Relaxed surfaces of HfAl7 (Fm-3m)

Miller indices refer to the conventional cell with roughly a = 8.2 Å. A slab's termination, or an adsorbate's site, needn't be the most stable one. Unless it was free, the lattice is the bulk crystal's, which may come from another functional.

A (111) slab with Al12 beyond the crystal's formula (19 Al and 1 Hf atoms), relaxed in r2SCAN:
20
Lattice="5.7252 0 0 -2.8626 4.9582 0 0 0 24.3492" pbc="T T F"
Al 0 0 7.463
Al -1.425 2.483 7.452
Al 1.425 2.483 7.452
Al 0 4.951 7.452
Al 0 1.658 9.794
Al 2.863 1.653 9.798
Al -1.426 4.129 9.794
Al 1.426 4.129 9.794
Al 1.431 0.826 12.175
Al 4.294 0.826 12.175
Hf 0 3.305 12.175
Al 2.863 3.305 12.175
Al 0 0 14.551
Al -1.426 2.482 14.555
Al 1.426 2.482 14.555
Al 0 4.952 14.555
Al 0 1.66 16.897
Al 2.863 1.653 16.886
Al -1.425 4.128 16.897
Al 1.425 4.128 16.897

A (111) slab with Al4 beyond the crystal's formula (18 Al and 2 Hf atoms), relaxed in r2SCAN:
20
Lattice="5.7252 0 0 -2.8626 4.9582 0 0 0 24.3492" pbc="T T F"
Al 1.437 0.829 7.444
Al 4.289 0.829 7.444
Al 0 3.305 7.362
Al 2.863 3.299 7.444
Al -1.424 2.484 9.773
Al 1.424 2.484 9.773
Al 0 4.949 9.773
Hf 0 0 9.897
Al 0 1.653 12.175
Al 2.863 1.653 12.175
Al -1.431 4.132 12.175
Al 1.431 4.132 12.175
Hf 0 3.305 14.452
Al 1.424 0.822 14.576
Al 4.302 0.822 14.576
Al 2.863 3.314 14.576
Al 2.863 0.006 16.905
Al 1.437 2.476 16.905
Al 4.289 2.476 16.905
Al 0 0 16.987

A (111) slab with Al8 beyond the crystal's formula (36 Al and 4 Hf atoms), relaxed in r2SCAN:
40
Lattice="5.7252 0 0 0 9.9163 0 0 0 24.3492" pbc="T T F"
Al 0 4.933 7.35
Al 1.435 2.431 7.422
Al 4.29 2.431 7.422
Al 1.436 7.463 7.441
Al 4.289 7.463 7.441
Al 0 9.902 7.395
Al 2.863 9.895 7.471
Hf 2.863 4.939 7.606
Al 0 1.626 9.756
Al 2.863 1.608 9.761
Al 1.406 4.116 9.831
Al 4.319 4.116 9.831
Al 0 6.624 9.781
Al 2.863 6.63 9.836
Al 1.424 9.061 9.769
Al 4.301 9.061 9.769
Al 1.418 0.813 12.134
Al 4.307 0.813 12.134
Hf 0 3.305 12.175
Al 2.863 3.305 12.175
Al 1.418 5.798 12.215
Al 4.307 5.798 12.215
Al 0 8.264 12.175
Hf 2.863 8.264 12.175
Al 1.406 2.495 14.518
Al 4.319 2.495 14.518
Al 2.863 9.897 14.513
Al 0 4.985 14.593
Al 2.863 5.003 14.588
Al 1.424 7.466 14.58
Al 4.301 7.466 14.58
Al 0 9.903 14.568
Hf 2.863 1.672 16.743
Al 1.435 4.179 16.927
Al 4.29 4.179 16.927
Al 2.863 6.632 16.878
Al 1.436 9.064 16.908
Al 4.289 9.064 16.908
Al 0 1.677 17
Al 0 6.626 16.954

A (111) slab with Al3Hf beyond the crystal's formula (17 Al and 3 Hf atoms), relaxed in r2SCAN:
20
Lattice="5.7252 0 0 -2.8626 4.9582 0 0 0 24.3492" pbc="T T F"
Al -1.413 2.49 7.308
Al 1.413 2.49 7.308
Al 0 4.937 7.308
Hf 0 0 7.664
Al 2.863 1.653 9.633
Al 0 1.682 9.849
Al -1.406 4.117 9.849
Al 1.406 4.117 9.849
Al 1.431 0.826 12.175
Al 4.294 0.826 12.175
Hf 0 3.305 12.175
Al 2.863 3.305 12.175
Al -1.406 2.494 14.5
Al 1.406 2.494 14.5
Al 0 4.929 14.5
Al 0 0 14.717
Hf 2.863 1.653 16.685
Al 0 1.674 17.042
Al -1.413 4.121 17.042
Al 1.413 4.121 17.042

A (111) slab with Al4Hf2 beyond the crystal's formula (32 Al and 6 Hf atoms), relaxed in r2SCAN:
38
Lattice="5.7252 0 0 0 9.9163 0 0 0 24.3492" pbc="T T F"
Al 1.447 2.466 7.288
Al 4.278 2.466 7.288
Al 0 4.989 7.274
Al 1.437 7.436 7.386
Al 4.289 7.436 7.386
Al 2.863 9.899 7.382
Hf 0 0.003 7.632
Hf 2.863 4.945 7.685
Al 0 3.361 9.619
Al 1.471 0.798 9.82
Al 4.255 0.798 9.82
Al 0 8.267 9.832
Al 2.863 3.267 9.862
Al 1.444 5.86 9.86
Al 4.281 5.86 9.86
Al 0 1.674 12.099
Hf 2.863 1.608 12.176
Al 1.431 4.132 12.175
Al 4.294 4.132 12.175
Hf 0 6.655 12.173
Al 1.431 9.09 12.175
Al 4.294 9.09 12.175
Al 2.863 6.59 12.25
Al 1.419 2.403 14.489
Al 4.306 2.403 14.489
Al 0 4.997 14.488
Al 1.392 7.466 14.53
Al 4.333 7.466 14.53
Al 2.863 9.913 14.517
Al 2.863 4.903 14.731
Hf 0 3.318 16.664
Hf 2.863 8.261 16.718
Al 1.426 0.827 16.963
Al 4.299 0.827 16.963
Al 0 8.281 16.967
Al 2.863 3.275 17.075
Al 1.415 5.798 17.061
Al 4.31 5.798 17.061
